Relaxed point defects in SbBiMg4Cu6O12 (P-31m)

Each is one defect in a periodic cell, named by the atoms that it adds and removes. Nearby atoms may have rearranged, and its site needn't be the most stable one. Unless it was free, the lattice is the bulk crystal's, which may come from another functional.

Cu in place of one Bi atom (Bi3Cu25Mg16O48Sb4, charge -1, atomic moments summing to 0.9 μB), loosely relaxed in r2SCAN+rVV10:
96
Lattice="10.7789 0 0 5.3894 9.3348 0 0 0 11.4805" pbc="T T T"
Mg 2.688 1.554 0.002
Mg 8.078 7.779 0.003
O 1.714 -0.001 1.036
O 4.53 1.492 1.014
O 9.917 1.483 1.015
O 1.829 3.168 1.007
O 7.221 3.172 1.01
O 4.417 4.665 1.012
O 9.808 4.667 1.011
O 7.219 6.162 1.009
O 12.611 6.16 1.01
O 9.921 7.841 1.013
O 15.306 7.846 1.021
O 12.512 9.333 1
Cu 12.567 9.329 2.845
Cu 1.633 0.001 2.904
Cu 9.947 1.436 2.882
Cu 4.496 1.52 2.86
Cu 1.808 3.126 2.852
Cu 7.21 3.14 2.857
Cu 4.456 4.673 2.859
Cu 9.842 4.66 2.858
Cu 7.196 6.2 2.854
Cu 12.603 6.199 2.858
Cu 9.894 7.812 2.861
Cu 4.558 7.895 2.888
O 9.911 1.502 4.674
O 4.433 1.59 4.675
O 7.173 3.049 4.673
O 1.778 3.073 4.666
O 9.937 4.644 4.674
O 4.547 4.689 4.675
O 7.166 6.259 4.668
O 12.563 6.285 4.673
O 9.825 7.744 4.676
O 4.527 7.839 4.681
O 7.081 9.334 4.701
O 12.613 9.331 4.661
Bi 5.385 0 5.736
Mg 2.584 1.493 5.747
Mg 8.195 1.495 5.723
Mg 10.775 2.983 5.732
Mg 5.389 3.11 5.737
Bi 2.694 4.666 5.736
Bi 8.086 4.665 5.738
Mg 10.776 6.22 5.737
Mg 5.39 6.348 5.742
Mg 13.583 7.837 5.728
Cu 5.389 9.333 5.737
Mg 7.972 7.837 5.751
O 11.639 1.492 6.794
O 6.341 1.587 6.797
O 3.602 3.046 6.8
O 9.001 3.071 6.808
O 11.62 4.641 6.798
O 6.229 4.687 6.799
O 8.993 6.283 6.802
O 14.388 6.257 6.809
O 11.731 7.742 6.797
O 6.256 7.829 6.801
O 8.943 9.334 6.814
O 14.475 9.332 6.773
Cu 3.602 0 8.629
Cu 11.607 1.439 8.587
Cu 6.275 1.52 8.613
Cu 3.564 3.135 8.616
Cu 8.974 3.129 8.621
Cu 6.324 4.674 8.615
Cu 11.711 4.658 8.615
Cu 3.581 6.202 8.623
Cu 8.956 6.195 8.618
Cu 11.669 7.815 8.613
Cu 6.22 7.894 8.592
Cu 14.535 9.333 8.569
O 9.065 -0.001 10.438
O 3.657 0 10.476
O 0.861 1.486 10.453
O 6.247 1.492 10.46
O 3.557 3.174 10.464
O 8.949 3.171 10.467
O 6.36 4.666 10.463
O 11.75 4.668 10.462
O 3.559 6.162 10.469
O 8.946 6.161 10.466
O 6.25 7.849 10.459
O 11.637 7.841 10.46
Sb 5.391 0 11.478
Mg 8.089 1.554 11.471
Mg 5.39 3.112 11.477
Mg 10.778 3.106 11.478
Sb 2.693 4.665 11.479
Sb 8.083 4.667 11.479
Mg 5.391 6.227 11.477
Mg 10.778 6.22 11.477
Mg 13.479 7.78 11.471
Sb 5.39 9.333 11.477

Cu in place of one Sb atom (Bi4Cu25Mg16O48Sb3, charge -4), loosely relaxed in r2SCAN+rVV10:
96
Lattice="10.7789 0 0 5.3894 9.3348 0 0 0 11.4805" pbc="T T T"
Mg 5.39 3.109 0
Sb 2.693 4.663 -0.001
Sb 8.085 4.665 0
Mg 10.779 6.22 -0.001
Mg 5.387 6.316 0.008
Mg 8.002 7.826 0.005
Mg 13.555 7.822 0.003
Cu 5.389 9.333 0.001
O 1.784 0.002 1.034
O 7.097 -0.001 1.02
O 4.525 1.498 0.996
O 9.894 1.532 1.023
O 1.839 3.186 1.019
O 7.22 3.164 0.999
O 4.424 4.662 1.002
O 9.817 4.663 0.999
O 7.232 6.143 1.021
O 12.605 6.162 0.998
O 9.914 7.834 1.001
O 15.266 7.775 1.043
Cu 9.901 1.518 2.816
Cu 4.472 1.579 2.831
Cu 1.786 3.089 2.85
Cu 7.177 3.091 2.836
Cu 4.514 4.667 2.839
Cu 9.901 4.664 2.835
Cu 12.565 6.251 2.833
Cu 4.5 7.795 2.83
Cu 9.868 7.757 2.838
Cu 7.154 9.334 2.825
Cu 7.172 6.245 2.853
Cu 12.601 9.331 2.852
O 4.432 1.645 4.641
O 9.853 1.6 4.645
O 7.14 3.02 4.646
O 4.602 4.674 4.649
O 9.981 4.66 4.645
O 12.527 6.318 4.643
O 9.818 7.684 4.647
O 1.737 3.009 4.657
O 7.131 6.315 4.663
O 4.464 7.727 4.657
O 7.241 9.33 4.653
O 12.695 9.333 4.66
Mg 2.691 1.554 5.738
Mg 8.087 1.552 5.737
Mg 5.388 3.11 5.74
Mg 10.778 3.106 5.734
Bi 2.693 4.664 5.74
Bi 8.083 4.668 5.742
Mg 5.39 6.226 5.745
Mg 10.779 6.222 5.74
Mg 8.079 7.779 5.743
Mg 13.476 7.78 5.743
Bi 5.388 9.333 5.742
Bi 10.781 9.334 5.74
O 8.926 0.002 6.83
O 6.35 1.648 6.833
O 11.702 1.605 6.824
O 3.641 3.015 6.837
O 9.037 3.016 6.817
O 6.185 4.672 6.837
O 11.565 4.658 6.831
O 3.651 6.322 6.822
O 9.028 6.313 6.836
O 6.314 7.731 6.837
O 11.735 7.687 6.839
O 8.863 9.334 6.819
Cu 6.301 1.574 8.642
Cu 3.603 3.083 8.646
Cu 9 3.081 8.629
Cu 6.265 4.671 8.646
Cu 11.654 4.663 8.641
Cu 3.604 6.241 8.631
Cu 8.99 6.244 8.646
Cu 11.694 7.754 8.648
Cu 8.959 9.333 8.628
Cu 9.012 0.002 8.657
Cu 11.663 1.539 8.65
Cu 6.268 7.811 8.666
O 0.9 1.555 10.438
O 14.384 9.329 10.447
O 6.255 1.498 10.479
O 3.564 3.168 10.481
O 8.937 3.186 10.461
O 6.352 4.668 10.483
O 11.743 4.668 10.477
O 3.549 6.143 10.462
O 8.949 6.166 10.482
O 6.274 7.799 10.46
O 11.644 7.831 10.483
O 9.071 9.331 10.46
Mg 2.613 1.509 11.477
Mg 8.166 1.504 11.477
Mg 10.781 3.015 11.474
Sb 10.781 9.333 11.478

Cu in place of one Sb atom (Bi4Cu25Mg16O48Sb3, charge -1, atomic moments summing to 0.9 μB), loosely relaxed in r2SCAN+rVV10:
96
Lattice="10.7789 0 0 5.3894 9.3348 0 0 0 11.4805" pbc="T T T"
Sb 5.39 -0.001 -0.001
Mg 5.389 3.11 -0.001
Sb 2.694 4.664 0.001
Sb 8.083 4.667 0
Mg 10.779 6.221 0
Mg 5.389 6.31 0.01
Mg 8.007 7.822 0.008
Mg 13.552 7.822 0.002
Cu 5.389 9.333 0
O 1.752 0 1.031
O 4.523 1.493 1.01
O 9.912 1.499 1.02
O 1.839 3.185 1.023
O 7.225 3.165 1.008
O 4.421 4.663 1.012
O 9.812 4.659 1.007
O 7.232 6.143 1.031
O 12.611 6.162 1.011
O 4.508 7.81 1.035
O 9.917 7.838 1.011
O 12.487 9.334 1.024
Cu 1.739 0.002 2.822
Cu 4.501 1.528 2.843
Cu 9.92 1.487 2.812
Cu 7.206 3.135 2.842
Cu 4.454 4.663 2.846
Cu 9.847 4.663 2.842
Cu 12.595 6.2 2.844
Cu 9.902 7.808 2.846
Cu 15.296 7.826 2.826
Cu 1.811 3.13 2.852
Cu 7.2 6.198 2.862
Cu 12.553 9.331 2.853
O 9.857 1.593 4.647
O 4.463 1.602 4.666
O 1.77 3.063 4.674
O 7.158 3.064 4.665
O 4.546 4.666 4.669
O 9.933 4.667 4.664
O 7.156 6.272 4.683
O 12.548 6.271 4.667
O 4.468 7.735 4.659
O 9.853 7.731 4.668
O 7.233 9.332 4.657
O 12.629 9.332 4.675
Mg 2.689 1.55 5.74
Mg 8.09 1.552 5.735
Mg 5.389 3.111 5.74
Mg 10.777 3.103 5.734
Bi 2.698 4.67 5.739
Bi 8.086 4.662 5.742
Mg 5.387 6.227 5.746
Mg 10.778 6.222 5.74
Mg 8.08 7.782 5.745
Mg 13.48 7.779 5.742
Bi 10.774 9.332 5.74
Bi 16.166 9.334 5.74
O 3.538 0 6.808
O 8.933 0 6.824
O 6.314 1.599 6.81
O 11.699 1.597 6.82
O 3.618 3.061 6.812
O 9.012 3.058 6.801
O 6.235 4.666 6.816
O 11.623 4.665 6.809
O 3.619 6.269 6.81
O 9.009 6.268 6.815
O 6.311 7.738 6.832
O 11.705 7.731 6.814
Cu 6.266 1.523 8.633
Cu 3.573 3.133 8.635
Cu 8.972 3.128 8.622
Cu 6.319 4.671 8.639
Cu 11.715 4.667 8.632
Cu 3.579 6.197 8.63
Cu 8.961 6.199 8.638
Cu 11.664 7.806 8.637
Cu 9.007 9.333 8.629
Cu 0.869 1.507 8.654
Cu 6.25 7.84 8.668
Cu 14.428 9.332 8.659
O 0.88 1.521 10.444
O 14.416 9.331 10.45
O 6.252 1.495 10.468
O 3.557 3.169 10.469
O 8.937 3.188 10.453
O 6.355 4.672 10.473
O 11.747 4.668 10.467
O 3.55 6.145 10.46
O 8.943 6.167 10.472
O 6.256 7.831 10.461
O 11.644 7.839 10.47
O 9.07 9.332 10.459
Mg 2.615 1.511 11.478
Mg 8.16 1.508 11.474
Mg 10.781 3.021 11.472

Mg in place of one O atom (Bi4Cu24Mg17O47Sb4, charge +2), loosely relaxed in r2SCAN+rVV10:
96
Lattice="10.7789 0 0 5.3894 9.3348 0 0 0 11.4805" pbc="T T T"
Mg 2.676 1.56 0.046
Mg 5.394 3.132 0.018
Sb 2.694 4.66 0.021
Sb 8.082 4.67 0.022
Mg 10.784 6.197 0.014
Mg 8.066 7.771 0.044
Sb 10.758 9.334 0.038
O 9.898 1.489 0.994
O 7.231 3.16 1.029
O 12.603 3.174 1.047
O 9.812 4.643 1.038
O 4.422 4.685 1.041
O 7.214 6.157 1.049
O 12.621 6.17 1.028
O 15.29 7.841 0.995
O 12.506 9.332 1.008
O 4.457 1.376 1.223
O 9.847 7.958 1.225
O 7.096 9.332 1.176
Cu 7.157 0.003 2.848
Cu 9.805 1.619 2.823
Cu 15.203 7.704 2.823
Mg 9.168 9.328 2.799
Cu 4.929 2.355 2.921
Cu 7.234 3.145 2.862
Cu 12.563 3.118 2.883
Cu 9.867 4.582 2.87
Cu 4.475 4.748 2.872
Cu 7.17 6.224 2.884
Cu 12.627 6.176 2.863
Cu 10.323 6.973 2.916
Cu 6.409 9.326 2.961
O 4.199 1.385 4.431
O 9.606 7.931 4.442
O 9.733 1.719 4.623
O 15.124 7.611 4.623
O 7.182 -0.001 4.663
O 1.756 3.043 4.698
O 7.083 3.061 4.675
O 4.53 4.649 4.687
O 9.921 4.68 4.684
O 7.145 6.293 4.699
O 12.48 6.268 4.676
Bi 5.453 9.333 5.465
Bi 8.064 4.652 5.75
Bi 10.707 9.333 5.72
Mg 8.073 1.531 5.763
Mg 10.741 3.076 5.785
Mg 5.393 3.172 5.83
Bi 13.451 4.679 5.754
Mg 10.781 6.164 5.822
Mg 5.353 6.255 5.784
Mg 13.463 7.799 5.763
Mg 2.687 1.656 5.905
Mg 8.077 7.675 5.911
O 14.458 9.332 6.701
O 3.434 0 6.799
O 0.902 1.564 6.789
O 6.239 1.598 6.804
O 3.657 3.098 6.843
O 8.958 3.065 6.835
O 11.622 4.627 6.846
O 6.234 4.709 6.847
O 9.046 6.231 6.844
O 14.351 6.264 6.837
O 11.631 7.734 6.802
O 6.291 7.767 6.791
Cu 9.186 -0.001 8.54
Cu 0.896 1.436 8.614
Cu 6.124 1.536 8.637
Cu 8.93 3.174 8.643
Cu 3.566 6.162 8.646
Cu 11.513 7.796 8.635
Cu 6.284 7.888 8.616
Cu 3.466 0.003 8.663
Cu 3.631 3.131 8.678
Cu 6.315 4.683 8.663
Cu 11.712 4.659 8.66
Cu 9.02 6.196 8.679
O 14.463 9.333 10.409
O 0.892 1.469 10.483
O 6.177 1.503 10.499
O 3.572 3.148 10.531
O 8.939 3.188 10.479
O 6.363 4.678 10.5
O 11.754 4.654 10.497
O 3.554 6.144 10.481
O 8.961 6.182 10.532
O 11.566 7.828 10.498
O 6.28 7.86 10.484
O 9.019 9.334 10.535
Mg 8.073 1.548 11.431
Mg 13.464 7.783 11.432
Mg 10.779 3.099 11.467
Mg 5.391 6.231 11.471
Sb 16.16 9.333 11.468

Mg in place of one O atom (Bi4Cu24Mg17O47Sb4, charge -4), loosely relaxed in r2SCAN+rVV10:
96
Lattice="10.7789 0 0 5.3894 9.3348 0 0 0 11.4805" pbc="T T T"
Sb 0.049 0.002 0.252
O 7.203 3.17 0.933
O 4.428 4.666 0.944
O 9.826 4.66 0.935
O 7.248 6.148 0.947
O 12.597 6.159 0.949
O 4.497 1.523 0.982
O 9.798 1.626 1.005
O 1.862 3.187 0.954
O 15.189 7.71 1.016
O 9.891 7.803 0.971
O 12.453 9.331 1.036
Cu 1.181 0.024 2.529
Cu 9.82 1.642 2.834
Cu 4.818 2.028 2.812
Cu 7.128 3.072 2.766
Cu 12.591 3.159 2.799
Cu 4.435 4.657 2.79
Cu 9.974 4.672 2.775
Cu 12.581 6.193 2.795
Cu 7.134 6.316 2.783
Cu 10.169 7.265 2.785
Cu 15.202 7.68 2.85
Cu 12.435 9.308 2.909
Mg 9.095 9.324 3.648
O 1.924 0.104 4.251
O 7.002 2.927 4.531
O 4.389 1.554 4.598
O 9.763 1.692 4.611
O 12.54 3.081 4.611
O 4.468 4.629 4.596
O 10.09 4.696 4.553
O 12.544 6.256 4.602
O 7.016 6.457 4.562
O 15.118 7.628 4.634
O 9.804 7.762 4.566
O 12.537 9.295 4.717
Mg 2.598 1.588 5.741
Mg 8.052 1.553 5.696
Mg 5.361 3.082 5.682
Mg 10.725 3.116 5.692
Bi 8.034 4.654 5.68
Bi 13.431 4.672 5.702
Mg 5.357 6.214 5.697
Mg 10.751 6.235 5.671
Mg 13.455 7.783 5.712
Mg 7.988 7.709 5.807
Bi 16.144 9.328 5.805
Bi 10.802 9.307 6.194
O 3.586 3.065 6.738
O 3.131 0.013 6.807
O 9.063 2.976 6.798
O 6.029 4.647 6.776
O 11.613 4.661 6.762
O 3.592 6.219 6.77
O 9.111 6.39 6.792
O 6.41 1.835 6.871
O 11.718 1.802 6.873
O 6.278 7.527 6.922
O 11.851 7.457 6.865
O 14.201 9.302 6.876
Cu 3.242 0.003 8.632
Cu 9.02 3.054 8.581
Cu 3.598 3.169 8.551
Cu 6.185 4.664 8.568
Cu 11.68 4.662 8.577
Cu 3.583 6.197 8.581
Cu 9.065 6.246 8.572
Cu 11.687 1.594 8.674
Cu 6.351 1.739 8.658
Cu 11.775 7.578 8.657
Cu 6.27 7.744 8.705
Cu 14.432 9.322 8.686
O 3.589 3.213 10.402
O 8.946 3.153 10.418
O 6.353 4.683 10.419
O 11.754 4.655 10.428
O 8.987 6.126 10.408
O 14.331 6.176 10.426
O 3.579 0.001 10.51
O 0.905 1.469 10.543
O 6.244 1.485 10.476
O 11.64 7.847 10.475
O 6.292 7.868 10.559
O 14.529 9.33 10.553
Mg 8.087 1.535 11.448
Mg 2.734 1.659 11.353
Mg 5.401 3.131 11.41
Mg 10.772 3.091 11.43
Sb 8.091 4.642 11.411
Sb 13.481 4.69 11.421
Mg 5.39 6.241 11.442
Mg 10.789 6.201 11.414
Mg 8.125 7.671 11.353
Mg 13.477 7.801 11.458
Sb 10.755 9.333 11.479

Mg in place of one Bi atom (Bi3Cu24Mg17O48Sb4, charge -1, atomic moments summing to 2.1 μB), relaxed in r2SCAN+rVV10:
96
Lattice="10.7789 0 0 5.3894 9.3348 0 0 0 11.4805" pbc="T T T"
O 4.529 1.491 1.012
O 9.92 1.485 1.021
O 1.829 3.167 1.001
O 7.223 3.173 1.011
O 4.417 4.664 1.012
O 9.808 4.666 1.01
O 7.22 6.164 1.004
O 12.612 6.159 1.012
O 4.53 7.846 1.021
O 9.92 7.841 1.012
O 7.106 9.333 1.021
O 12.51 9.333 1
Cu 1.813 3.138 2.843
Cu 7.203 6.195 2.847
Cu 12.544 9.331 2.843
Cu 1.709 0.001 2.891
Cu 4.492 1.517 2.86
Cu 9.924 1.479 2.89
Cu 7.214 3.138 2.859
Cu 4.451 4.676 2.86
Cu 9.842 4.656 2.859
Cu 12.608 6.203 2.859
Cu 9.891 7.817 2.86
Cu 15.308 7.853 2.891
O 1.791 -0.001 4.667
O 4.452 1.596 4.674
O 9.88 1.552 4.664
O 1.783 3.085 4.651
O 7.165 3.055 4.674
O 4.544 4.676 4.675
O 9.936 4.656 4.674
O 7.171 6.247 4.655
O 12.556 6.275 4.674
O 9.844 7.736 4.674
O 15.268 7.782 4.666
O 12.601 9.331 4.651
Mg 2.585 1.492 5.737
Mg 8.192 1.49 5.734
Mg 10.779 2.983 5.735
Mg 5.389 3.109 5.738
Bi 2.692 4.664 5.734
Bi 8.083 4.664 5.739
Mg 10.778 6.22 5.737
Mg 5.389 6.348 5.738
Mg 7.973 7.84 5.741
Mg 13.58 7.84 5.738
Mg 5.388 9.333 5.737
Bi 10.781 9.332 5.737
O 3.567 -0.001 6.821
O 0.897 1.55 6.81
O 6.322 1.593 6.8
O 3.61 3.056 6.8
O 8.996 3.082 6.818
O 6.23 4.674 6.801
O 11.623 4.653 6.8
O 14.382 6.244 6.82
O 9.002 6.275 6.8
O 11.714 7.734 6.8
O 6.285 7.778 6.81
O 14.376 9.331 6.809
Cu 3.628 0 8.629
Cu 9.07 0 8.584
Cu 6.278 1.515 8.615
Cu 11.631 1.482 8.585
Cu 3.56 3.132 8.614
Cu 8.969 3.132 8.626
Cu 6.325 4.679 8.615
Cu 11.716 4.652 8.615
Cu 3.577 6.193 8.629
Cu 8.953 6.197 8.615
Cu 6.242 7.848 8.585
Cu 11.671 7.817 8.614
O 3.659 0.001 10.472
O 9.061 0.001 10.453
O 6.247 1.492 10.464
O 11.635 1.487 10.455
O 3.556 3.175 10.462
O 8.948 3.17 10.47
O 6.36 4.668 10.464
O 11.752 4.669 10.464
O 3.559 6.165 10.472
O 8.945 6.161 10.464
O 6.247 7.848 10.455
O 11.639 7.843 10.462
Sb -0.001 0 11.478
Mg 2.688 1.552 11.477
Mg 8.089 1.554 11.477
Mg 5.39 3.112 11.477
Mg 10.777 3.105 11.477
Sb 2.696 4.666 11.478
Sb 8.083 4.667 11.477
Mg 5.39 6.228 11.479
Mg 10.778 6.222 11.477
Mg 8.079 7.781 11.478
Mg 13.479 7.781 11.476
Sb 10.778 9.334 11.478

Mg in place of one Bi atom (Bi3Cu24Mg17O48Sb4, charge -2, atomic moments summing to 1.1 μB), loosely relaxed in r2SCAN+rVV10:
96
Lattice="10.7789 0 0 5.3894 9.3348 0 0 0 11.4805" pbc="T T T"
O 4.528 1.493 1.011
O 9.919 1.488 1.014
O 1.83 3.168 0.998
O 7.221 3.172 1.009
O 4.419 4.665 1.012
O 9.809 4.667 1.009
O 7.22 6.163 1.001
O 12.61 6.159 1.01
O 4.529 7.843 1.017
O 9.918 7.84 1.012
O 7.11 9.333 1.019
O 12.508 9.333 0.997
Cu 1.809 3.129 2.842
Cu 7.198 6.202 2.846
Cu 12.555 9.33 2.842
Cu 4.494 1.519 2.861
Cu 9.923 1.487 2.884
Cu 7.214 3.136 2.859
Cu 4.454 4.676 2.862
Cu 9.843 4.655 2.86
Cu 12.605 6.202 2.86
Cu 4.536 7.849 2.888
Cu 9.888 7.814 2.862
Cu 7.097 9.331 2.89
O 4.453 1.599 4.676
O 9.88 1.554 4.664
O 1.784 3.086 4.652
O 7.163 3.054 4.674
O 4.547 4.675 4.677
O 9.938 4.658 4.675
O 7.171 6.246 4.655
O 12.553 6.277 4.675
O 9.842 7.734 4.677
O 15.267 7.776 4.667
O 7.187 9.333 4.668
O 12.6 9.332 4.651
Mg 2.581 1.491 5.738
Mg 8.198 1.49 5.73
Mg 10.777 2.978 5.732
Mg 5.391 3.11 5.738
Bi 8.082 4.665 5.738
Bi 13.47 4.664 5.735
Mg 10.777 6.22 5.738
Mg 5.391 6.353 5.741
Mg 7.967 7.84 5.744
Mg 13.583 7.842 5.736
Mg 5.389 9.333 5.737
Bi 10.783 9.332 5.736
O 3.568 0 6.819
O 0.898 1.555 6.807
O 6.325 1.596 6.799
O 3.614 3.054 6.798
O 8.996 3.084 6.817
O 6.228 4.673 6.799
O 11.619 4.655 6.799
O 14.382 6.244 6.819
O 9.004 6.277 6.799
O 11.713 7.731 6.8
O 6.286 7.777 6.811
O 14.37 9.333 6.806
Cu 3.617 0 8.629
Cu 9.071 0.004 8.584
Cu 6.279 1.518 8.615
Cu 11.627 1.485 8.586
Cu 3.562 3.132 8.614
Cu 8.973 3.127 8.627
Cu 6.323 4.679 8.615
Cu 11.712 4.654 8.615
Cu 3.581 6.2 8.629
Cu 8.953 6.198 8.615
Cu 6.244 7.842 8.591
Cu 11.67 7.815 8.615
O 3.659 0.001 10.474
O 9.057 0 10.455
O 6.249 1.493 10.466
O 11.638 1.49 10.457
O 3.557 3.174 10.464
O 8.948 3.17 10.472
O 6.359 4.666 10.466
O 11.75 4.669 10.466
O 3.558 6.164 10.474
O 8.947 6.161 10.466
O 6.248 7.846 10.462
O 11.639 7.841 10.464
Sb 10.778 0 11.478
Mg 2.686 1.551 11.477
Mg 8.093 1.552 11.478
Mg 5.39 3.112 11.477
Mg 10.777 3.102 11.478
Sb 2.696 4.666 11.478
Sb 8.083 4.667 11.477
Mg 5.39 6.23 11.477
Mg 10.777 6.222 11.478
Mg 8.076 7.781 11.476
Mg 13.481 7.782 11.476
Sb 10.777 9.333 11.478

Mg in place of one Sb atom (Bi4Cu24Mg17O48Sb3, charge -3), loosely relaxed in r2SCAN+rVV10:
96
Lattice="10.7789 0 0 5.3894 9.3348 0 0 0 11.4805" pbc="T T T"
Mg 2.608 1.505 -0.001
Mg 5.389 3.109 -0.001
Sb 8.084 4.666 0
Mg 10.779 6.22 -0.001
Mg 5.39 6.32 0.005
Mg 7.999 7.825 0.005
Mg 13.559 7.826 -0.001
Mg 5.389 9.333 0.001
O 4.538 1.499 1.009
O 9.865 1.578 1.045
O 1.845 3.193 1.025
O 7.211 3.172 1.006
O 4.42 4.652 1.011
O 9.814 4.673 1.007
O 7.237 6.132 1.033
O 12.599 6.154 1.009
O 4.475 7.75 1.047
O 9.928 7.831 1.01
O 7.216 9.334 1.047
O 12.477 9.332 1.024
Cu 1.815 0.007 2.83
Cu 4.509 1.53 2.844
Cu 9.87 1.572 2.829
Cu 1.789 3.097 2.849
Cu 7.204 3.124 2.841
Cu 4.455 4.664 2.846
Cu 9.855 4.658 2.842
Cu 12.59 6.198 2.844
Cu 9.901 7.806 2.846
Cu 15.252 7.764 2.831
Cu 12.591 9.333 2.85
Cu 7.201 6.195 2.858
O 1.871 -0.001 4.662
O 4.461 1.613 4.668
O 9.842 1.622 4.662
O 1.766 3.058 4.669
O 7.155 3.06 4.667
O 4.556 4.666 4.669
O 9.939 4.668 4.667
O 7.157 6.272 4.675
O 12.54 6.278 4.668
O 4.452 7.713 4.662
O 9.849 7.721 4.669
O 12.635 9.334 4.67
Bi -0.001 -0.001 5.742
Bi 5.392 0 5.74
Mg 2.688 1.552 5.74
Mg 8.09 1.55 5.739
Mg 5.39 3.111 5.74
Mg 10.779 3.102 5.739
Bi 8.082 4.669 5.743
Bi 13.469 4.663 5.74
Mg 5.391 6.23 5.74
Mg 10.778 6.222 5.74
Mg 8.076 7.781 5.74
Mg 13.479 7.782 5.741
O 8.907 -0.001 6.821
O 0.936 1.62 6.82
O 6.319 1.613 6.811
O 3.628 3.056 6.812
O 9.012 3.058 6.805
O 6.226 4.665 6.815
O 11.61 4.668 6.811
O 3.622 6.273 6.81
O 9.014 6.274 6.816
O 6.326 7.711 6.82
O 11.706 7.719 6.812
O 8.923 9.333 6.808
Cu 6.268 1.525 8.634
Cu 3.579 3.136 8.635
Cu 8.977 3.119 8.625
Cu 6.311 4.677 8.64
Cu 11.713 4.667 8.633
Cu 3.601 6.233 8.631
Cu 8.962 6.21 8.64
Cu 11.658 7.801 8.635
Cu 8.97 9.331 8.63
Cu 0.91 1.571 8.651
Cu 6.298 7.759 8.653
Cu 14.352 9.33 8.651
O 0.912 1.579 10.434
O 8.932 3.197 10.45
O 6.302 7.753 10.437
O 14.342 9.332 10.434
O 6.241 1.501 10.468
O 3.57 3.176 10.47
O 6.354 4.657 10.475
O 11.746 4.679 10.468
O 3.543 6.137 10.457
O 8.957 6.159 10.475
O 11.629 7.829 10.47
O 9.079 9.334 10.456
Mg 8.169 1.504 11.478
Mg 10.778 3.01 11.478
Sb 2.692 4.662 11.479
Sb 10.781 9.333 11.478

Mg in place of one Sb atom (Bi4Cu24Mg17O48Sb3, charge -1, atomic moments summing to 2.1 μB), loosely relaxed in r2SCAN+rVV10:
96
Lattice="10.7789 0 0 5.3894 9.3348 0 0 0 11.4805" pbc="T T T"
Mg 5.39 3.111 0
Sb 2.691 4.661 -0.001
Sb 8.084 4.667 0
Mg 10.778 6.22 0
Mg 5.391 6.311 0.004
Mg 8.006 7.82 0.004
Mg 13.554 7.824 -0.001
Mg 5.389 9.333 0.001
O 4.535 1.496 1.011
O 9.869 1.571 1.048
O 1.844 3.19 1.03
O 7.214 3.172 1.01
O 4.418 4.654 1.011
O 9.812 4.672 1.01
O 7.236 6.135 1.035
O 12.603 6.155 1.011
O 4.48 7.756 1.049
O 9.927 7.834 1.011
O 7.208 9.332 1.048
O 12.48 9.331 1.03
Cu 1.806 0.005 2.824
Cu 4.501 1.522 2.841
Cu 9.875 1.564 2.824
Cu 7.21 3.135 2.841
Cu 4.451 4.668 2.843
Cu 9.844 4.658 2.841
Cu 12.6 6.198 2.841
Cu 9.899 7.811 2.842
Cu 15.259 7.769 2.825
Cu 1.81 3.132 2.851
Cu 7.21 6.181 2.857
Cu 12.549 9.332 2.851
O 1.852 0 4.66
O 4.463 1.6 4.665
O 9.852 1.603 4.66
O 1.768 3.06 4.67
O 7.158 3.066 4.666
O 4.542 4.667 4.667
O 9.933 4.668 4.666
O 7.157 6.272 4.675
O 12.55 6.27 4.666
O 9.854 7.734 4.666
O 15.241 7.731 4.661
O 12.632 9.333 4.671
Bi 5.394 -0.001 5.74
Mg 2.689 1.552 5.741
Mg 8.088 1.552 5.739
Mg 5.389 3.11 5.74
Mg 10.779 3.105 5.739
Bi 8.082 4.669 5.741
Bi 13.469 4.661 5.739
Mg 5.391 6.227 5.74
Mg 10.779 6.222 5.74
Mg 8.079 7.779 5.74
Mg 13.478 7.781 5.742
Bi 5.391 9.333 5.741
O 0.925 1.601 6.821
O 6.314 1.599 6.814
O 3.62 3.062 6.814
O 9.011 3.06 6.805
O 6.232 4.664 6.816
O 11.624 4.665 6.813
O 3.62 6.268 6.808
O 9.011 6.268 6.815
O 6.316 7.728 6.821
O 11.705 7.731 6.815
O 8.928 9.333 6.808
O 14.317 9.333 6.821
Cu 6.271 1.521 8.638
Cu 3.57 3.137 8.638
Cu 8.961 3.147 8.624
Cu 6.32 4.677 8.64
Cu 11.715 4.663 8.637
Cu 3.579 6.193 8.63
Cu 8.957 6.201 8.64
Cu 11.664 7.81 8.639
Cu 9.015 9.331 8.628
Cu 11.681 1.566 8.657
Cu 6.295 7.764 8.658
Cu 14.36 9.333 8.657
O 8.96 0 10.432
O 11.685 1.573 10.432
O 8.932 3.196 10.447
O 6.299 7.758 10.435
O 3.689 0 10.451
O 6.242 1.499 10.468
O 3.566 3.175 10.467
O 6.356 4.659 10.472
O 11.747 4.677 10.467
O 3.543 6.137 10.453
O 8.954 6.159 10.472
O 11.633 7.833 10.468
Mg 2.613 1.508 11.479
Mg 8.162 1.51 11.479
Mg 10.776 3.019 11.479
Sb 10.782 9.333 11.479
